Relaxed surfaces of LiMgAsO4 (Pnma)

Miller indices refer to the conventional cell with roughly a = 10.4 Å, b = 6.0 Å, c = 4.9 Å. A slab's termination, or an adsorbate's site, needn't be the most stable one. Unless it was free, the lattice is the bulk crystal's, which may come from another functional.

A (010) slab (16 As, 16 Li, 16 Mg and 64 O atoms), relaxed in r2SCAN with the first 44 atoms held:
112
Lattice="9.7306 0 0 0 10.4044 0 0 0 26.2347" pbc="T T F"
O 1.088 1.014 11.628
As 2.762 0.975 11.628
O 5.953 1.014 11.628
As 7.627 0.975 11.628
Mg 0.039 2.854 11.628
Mg 4.904 2.854 11.628
O 3.87 4.625 11.628
O 8.735 4.625 11.628
O 1.345 6.216 11.628
As 4.536 6.177 11.628
O 6.21 6.216 11.628
As 9.401 6.177 11.628
Mg 2.394 8.056 11.628
Mg 7.259 8.056 11.628
O 3.428 9.827 11.628
O 8.294 9.827 11.628
O 3.517 1.77 12.933
O 8.382 1.77 12.933
O 3.781 6.972 12.933
O 8.646 6.972 12.933
Li 0 0 13.117
Li 4.865 0 13.117
Li 2.433 5.202 13.117
Li 7.298 5.202 13.117
O 1.084 3.432 13.302
O 5.95 3.432 13.302
O 1.348 8.635 13.302
O 6.214 8.635 13.302
O 1.437 0.577 14.607
O 6.302 0.577 14.607
Mg 2.472 2.349 14.607
Mg 7.337 2.349 14.607
As 0.329 4.227 14.607
O 3.52 4.189 14.607
As 5.194 4.227 14.607
O 8.386 4.189 14.607
O 0.996 5.78 14.607
O 5.861 5.78 14.607
Mg 4.826 7.551 14.607
Mg 9.692 7.551 14.607
As 2.104 9.43 14.607
O 3.778 9.391 14.607
As 6.969 9.43 14.607
O 8.643 9.391 14.607
Li 7.115 4.868 7.229
Li 5.049 10.07 7.229
O 0.964 3.165 7.399
O 5.927 3.293 7.396
O 1.468 8.367 7.399
O 6.236 8.495 7.396
O 6.466 0.541 8.411
O 5.697 5.744 8.411
O 1.651 0.56 8.548
O 8.311 4.098 8.519
As 0.287 4.167 8.528
O 0.782 5.763 8.548
O 3.853 9.301 8.519
As 2.145 9.369 8.528
O 3.454 4.043 8.63
As 5.103 4.156 8.593
O 8.709 9.246 8.63
As 7.061 9.358 8.593
Mg 2.284 2.386 8.79
Mg 7.206 2.368 8.777
Mg 0.148 7.589 8.79
Mg 4.958 7.57 8.777
O 1.008 3.519 9.977
O 5.921 3.524 9.984
O 1.425 8.722 9.977
O 6.243 8.726 9.984
Li 2.35 5.155 10.053
Li 0.083 10.358 10.053
Li 7.307 5.056 10.205
Li 4.856 10.259 10.205
O 3.511 1.787 10.335
O 8.352 1.784 10.318
O 3.811 6.986 10.318
O 8.653 6.99 10.335
O 1.07 3.403 15.9
O 5.917 3.423 15.916
O 1.363 8.605 15.9
O 6.246 8.626 15.916
Li 9.704 0.153 16.029
Li 2.459 5.356 16.029
Li 4.83 0.099 16.149
Li 7.334 5.301 16.149
O 8.332 1.705 16.248
O 3.832 6.907 16.248
O 3.45 1.648 16.263
O 8.713 6.85 16.263
Mg 9.627 2.822 17.446
Mg 2.536 8.024 17.446
Mg 4.714 2.831 17.462
Mg 7.449 8.033 17.462
As 7.526 1.063 17.645
O 5.874 1.177 17.618
As 4.638 6.265 17.645
O 6.29 6.38 17.618
As 2.7 1.03 17.708
O 0.998 1.085 17.685
As 9.463 6.233 17.708
O 1.435 6.287 17.685
O 8.974 4.634 17.783
O 4.043 4.677 17.765
O 3.19 9.836 17.783
O 8.12 9.88 17.765
O 8.378 1.876 18.846
O 3.325 2.106 18.813
O 3.786 7.079 18.846
O 8.838 7.308 18.813
Li 9.526 0.261 18.966
Li 2.638 5.463 18.966

A (010) slab (8 As, 8 Li, 8 Mg and 32 O atoms), relaxed in r2SCAN:
56
Lattice="4.8653 0 0 0 10.4044 0 0 0 26.2347" pbc="T T F"
Li 0.208 10.199 7.25
O 0.895 3.08 7.442
O 1.352 8.544 7.379
O 1.644 0.561 8.414
As 0.239 4.144 8.543
O 0.79 5.736 8.5
O 3.868 9.277 8.509
As 2.189 9.374 8.574
O 3.438 4.073 8.656
Mg 2.303 2.432 8.806
Mg 0.13 7.531 8.78
O 1.032 3.545 9.993
Li 2.355 5.162 9.958
O 1.437 8.728 9.979
O 3.506 1.736 10.323
O 3.791 7.019 10.329
Li 0.054 10.277 10.287
O 1.096 1.003 11.596
As 2.771 0.96 11.644
Mg 0.026 2.88 11.595
O 1.328 6.236 11.579
As 4.52 6.167 11.615
O 3.833 4.63 11.652
Mg 2.414 8.053 11.665
O 3.463 9.818 11.66
O 3.51 1.771 12.945
O 3.781 6.969 12.93
Li 2.412 5.145 13.031
Li 4.845 0.058 13.203
O 1.077 3.431 13.29
O 1.348 8.638 13.304
O 1.401 0.572 14.583
Mg 2.459 2.322 14.64
As 0.339 4.243 14.59
O 3.528 4.199 14.639
O 1.031 5.788 14.574
Mg 4.846 7.554 14.57
As 2.087 9.44 14.619
O 3.761 9.371 14.656
O 1.074 3.467 15.912
Li 2.487 5.329 15.948
O 1.359 8.588 15.906
O 3.465 1.657 16.242
Li 4.788 0.04 16.277
O 3.87 6.878 16.256
Mg 4.736 2.77 17.429
Mg 2.562 8.075 17.455
O 1.005 1.129 17.578
As 2.671 1.058 17.691
As 4.622 6.232 17.661
O 1.435 6.33 17.726
O 3.222 9.87 17.735
O 4.077 4.641 17.821
O 3.328 2.123 18.793
O 3.784 7.063 18.855
Li 2.641 5.408 18.985

A (010) slab (8 As, 8 Li, 8 Mg and 32 O atoms), relaxed in r2SCAN with the first 22 atoms held:
56
Lattice="4.8653 0 0 0 10.4044 0 0 0 26.0501" pbc="T T F"
O 1.088 1.014 11.628
As 2.762 0.975 11.628
Mg 0.039 2.854 11.628
O 3.87 4.625 11.628
O 1.345 6.216 11.628
As 4.536 6.177 11.628
Mg 2.394 8.056 11.628
O 3.428 9.827 11.628
O 3.517 1.77 12.933
O 3.781 6.972 12.933
Li 0 0 13.117
Li 2.433 5.202 13.117
O 1.084 3.432 13.302
O 1.348 8.635 13.302
O 1.437 0.577 14.607
Mg 2.472 2.349 14.607
As 0.329 4.227 14.607
O 3.52 4.189 14.607
O 0.996 5.78 14.607
Mg 4.826 7.551 14.607
As 2.104 9.43 14.607
O 3.778 9.391 14.607
Li 2.222 4.884 7.164
Li 0.211 10.086 7.164
O 1.051 3.267 7.311
O 1.381 8.469 7.311
O 1.67 0.545 8.206
O 0.763 5.748 8.206
O 3.41 4.037 8.415
O 3.888 9.24 8.415
As 0.22 4.159 8.483
As 2.212 9.362 8.483
Mg 2.278 2.344 8.786
Mg 0.155 7.547 8.786
O 0.983 3.546 9.9
O 1.45 8.748 9.9
O 3.456 1.769 10.267
O 3.842 6.971 10.267
Li 2.345 4.966 10.445
Li 0.087 10.168 10.445
O 1.095 3.392 15.851
O 1.337 8.594 15.851
O 3.497 1.71 16.201
O 3.801 6.912 16.201
Li 2.471 5.176 16.366
Li 4.827 10.378 16.366
O 1.046 1.139 17.548
Mg 4.781 2.799 17.496
O 4.071 4.641 17.542
O 1.386 6.341 17.548
Mg 2.517 8.001 17.496
O 3.227 9.843 17.542
As 2.712 1.041 17.626
As 4.586 6.243 17.626
O 3.419 2.001 18.784
O 3.879 7.203 18.784

A (101) slab (12 As, 12 Li, 12 Mg and 48 O atoms), relaxed in r2SCAN:
84
Lattice="5.9574 0 0 0 11.4858 0 0 0 27.5418" pbc="T T F"
Li 2.784 11.182 7.456
Li 5.803 5.492 7.585
O 2.938 3.483 7.651
O 0.143 3.605 7.651
O 1.505 9.909 7.684
O 4.392 10.221 8.231
Mg 4.537 2.686 8.498
As 1.583 3.923 8.52
O 1.435 5.61 8.714
O 4.502 6.309 8.668
Mg 4.431 8.321 8.807
O 3.178 0.954 8.98
O 5.753 1.06 9.104
As 1.474 9.413 9.252
As 4.51 11.442 9.402
O 2.738 8.349 9.709
O 0.194 8.365 9.668
O 1.536 3.195 10.064
O 4.496 3.811 10.117
As 4.473 5.494 10.145
Mg 1.509 1.143 10.261
Mg 1.484 6.769 10.407
O 1.474 10.574 10.485
O 4.477 10.803 10.954
O 3.155 5.868 11.144
O 5.77 5.887 11.172
Li 0.052 3.693 11.542
Li 2.97 3.678 11.544
Li 2.94 9.441 11.593
Li 0.033 9.45 11.603
O 0.201 1.521 12.006
O 2.814 1.517 12
O 1.483 8.041 12.157
O 4.467 8.281 12.605
Mg 4.485 0.556 12.705
Mg 4.471 6.245 12.868
As 1.508 1.909 13.029
O 4.485 4.151 13.022
O 1.51 3.599 13.112
O 3.163 10.455 13.482
O 5.771 10.453 13.494
As 1.485 7.373 13.687
As 4.464 9.416 13.854
O 2.792 6.335 14.047
O 0.185 6.334 14.06
O 4.488 1.705 14.43
O 1.506 1.152 14.52
As 4.486 3.394 14.512
Mg 1.493 10.543 14.674
Mg 1.507 4.747 14.836
O 1.488 8.508 14.937
O 4.461 8.748 15.385
O 3.18 3.782 15.535
O 5.793 3.786 15.542
Li 3.012 7.339 15.938
Li 5.919 7.348 15.948
Li 3.031 1.61 16
Li 5.949 1.625 15.998
O 0.176 10.921 16.398
O 2.791 10.902 16.37
O 1.498 5.986 16.588
O 4.453 6.215 17.057
Mg 4.463 10.02 17.135
Mg 4.487 4.161 17.281
O 1.517 1.492 17.425
As 1.495 11.295 17.397
O 4.515 2.108 17.478
O 5.717 8.44 17.833
O 3.173 8.424 17.873
As 1.531 5.347 18.14
As 4.453 7.376 18.29
O 2.775 4.243 18.438
O 0.199 4.349 18.561
Mg 1.452 8.468 18.734
O 4.413 11.179 18.828
O 1.524 10.48 18.874
As 4.561 1.38 19.021
Mg 1.558 2.617 19.043
O 1.413 6.568 19.311
O 3.122 1.698 19.89
O 5.917 1.82 19.891
O 4.484 6.88 19.857
Li 2.825 11.297 19.957
Li 5.763 5.607 20.086

A (011) slab (12 As, 12 Li, 12 Mg and 48 O atoms), relaxed in r2SCAN:
84
Lattice="7.6916 0 0 0 10.4044 0 0 0 25.8242" pbc="T T F"
O 7.278 6.004 7.123
O 3.361 9.567 7.122
Li 5.009 8.858 7.416
O 4.897 7.189 8.273
O 0.867 8.644 8.337
O 4.739 1.95 8.418
As 6.325 6.252 8.407
As 2.356 9.408 8.412
O 0.903 3.341 8.45
Mg 2.723 2.206 8.567
Mg 6.581 3.137 8.617
O 1.889 0.562 8.997
O 5.655 4.759 9.001
Li 3.829 5.683 9.189
O 5.66 9.809 9.2
Li 0.002 10.164 9.295
O 1.887 5.849 9.385
As 5.239 0.95 9.717
As 1.424 4.305 9.778
O 6.869 6.926 9.919
O 3.007 8.701 9.861
O 6.752 1.695 10.027
O 2.902 3.491 10.071
Mg 1.088 7.565 10.111
Mg 4.968 8.095 10.167
O 4.168 1.016 11.003
O 0.281 4.189 11.007
Li 6.137 5.362 10.979
O 4.291 6.322 10.999
O 0.448 9.381 11.019
Li 2.333 10.302 11.002
Mg 7.378 2.358 11.91
Mg 3.528 2.887 11.915
O 1.712 6.992 12.047
O 5.573 8.712 12.035
O 1.639 1.8 12.134
O 5.485 3.443 12.117
As 3.215 6.223 12.271
As 7.081 9.459 12.303
O 2.823 4.646 12.735
O 6.687 0.627 12.778
Li 4.632 0.041 12.934
Li 0.751 5.244 12.89
O 6.387 5.829 13.046
O 2.56 9.848 13.089
As 5.993 4.257 13.521
As 2.167 1.021 13.554
O 3.743 7.002 13.69
O 7.589 8.646 13.707
O 3.67 1.79 13.777
O 7.501 3.51 13.79
Mg 5.696 7.561 13.914
Mg 1.855 8.089 13.909
Li 6.937 0.16 14.845
O 1.091 1.12 14.825
O 4.934 4.179 14.805
Li 3.049 5.1 14.822
O 1.214 6.218 14.821
O 5.101 9.391 14.817
Mg 4.294 2.363 15.713
Mg 0.414 2.893 15.658
O 6.322 6.897 15.797
O 2.481 8.693 15.753
O 6.205 1.724 15.905
O 2.375 3.499 15.963
As 3.959 9.507 16.046
As 0.144 6.152 16.108
O 3.496 0.647 16.439
Li 5.38 4.962 16.529
Li 1.554 0.481 16.635
O 7.414 4.607 16.624
O 3.494 5.764 16.827
O 7.419 9.961 16.823
Mg 6.493 8.339 17.208
Mg 2.659 7.408 17.257
As 6.749 1.05 17.418
As 3.026 4.205 17.412
O 0.644 7.153 17.407
O 4.48 8.543 17.374
O 4.516 3.441 17.487
O 0.485 1.987 17.551
Li 0.373 3.655 18.408
O 5.796 0.802 18.701
O 2.022 4.365 18.702

A (201) slab (12 As, 12 Li, 12 Mg and 48 O atoms), relaxed in r2SCAN with the first 36 atoms held:
84
Lattice="5.9574 0 0 0 14.2456 0 0 0 25.5602" pbc="T T F"
O 4.468 8.782 10.713
Mg 1.489 3.404 10.802
O 4.468 1.483 10.901
Li 0 0 11.003
Li 2.979 0 11.003
O 1.489 12.762 11.105
Mg 4.468 10.842 11.204
O 1.489 5.464 11.293
O 4.468 6.021 11.336
O 4.468 12.842 11.659
As 4.468 7.61 11.91
O 0.185 10.551 12.363
O 2.794 10.551 12.363
As 1.489 11.647 12.355
O 0.185 3.248 12.556
O 2.794 3.248 12.556
Mg 1.489 8.812 12.636
Li 0 5.461 12.78
Li 2.979 5.461 12.78
Mg 4.468 2.111 12.924
O 3.163 7.675 13.004
O 5.773 7.675 13.004
O 3.163 0.372 13.197
O 5.773 0.372 13.197
As 4.468 13.521 13.206
As 1.489 3.312 13.65
O 1.489 12.326 13.902
O 1.489 4.901 14.224
O 4.468 5.459 14.267
Mg 1.489 0.08 14.356
O 4.468 12.406 14.455
Li 0 10.922 14.557
Li 2.979 10.922 14.557
O 1.489 9.439 14.659
O 1.489 2.14 14.847
Mg 4.468 7.519 14.758
O 4.468 12.081 7.122
O 1.489 1.755 7.448
Li 0.068 2.894 7.63
Li 2.911 2.894 7.63
O 4.468 9.224 7.773
Mg 4.468 13.879 7.876
O 4.468 1.775 8.052
As 4.468 10.816 8.233
As 1.489 0.67 8.738
O 0.223 13.794 8.74
O 2.756 13.794 8.74
O 0.124 6.484 8.987
O 2.855 6.484 8.987
Li 3.129 8.617 9.285
Li 5.807 8.617 9.285
O 3.143 10.976 9.324
O 5.793 10.976 9.324
Mg 1.489 12.045 9.283
O 3.159 3.626 9.444
O 5.777 3.626 9.444
Mg 4.468 5.513 9.514
As 4.468 2.544 9.627
As 1.489 6.577 9.997
O 1.489 1.395 10.25
O 1.489 8.203 10.502
O 4.468 2.721 14.874
O 4.468 9.557 15.158
As 4.468 4.309 15.533
O 0.218 7.216 15.849
O 2.761 7.216 15.849
As 1.489 8.344 15.974
Mg 1.489 5.546 16.106
O 0.162 14.174 16.103
O 2.817 14.174 16.103
Li 0.184 2.337 16.395
Li 2.795 2.337 16.395
Mg 4.468 13.013 16.363
O 3.068 4.32 16.468
O 5.869 4.32 16.468
O 3.202 11.388 16.644
O 5.734 11.388 16.644
As 4.468 10.194 16.76
As 1.489 0.033 17.223
O 1.489 9.206 17.387
Mg 1.489 11.151 17.595
O 1.489 1.628 17.699
O 4.468 9.261 18.081
O 1.489 13.025 18.309
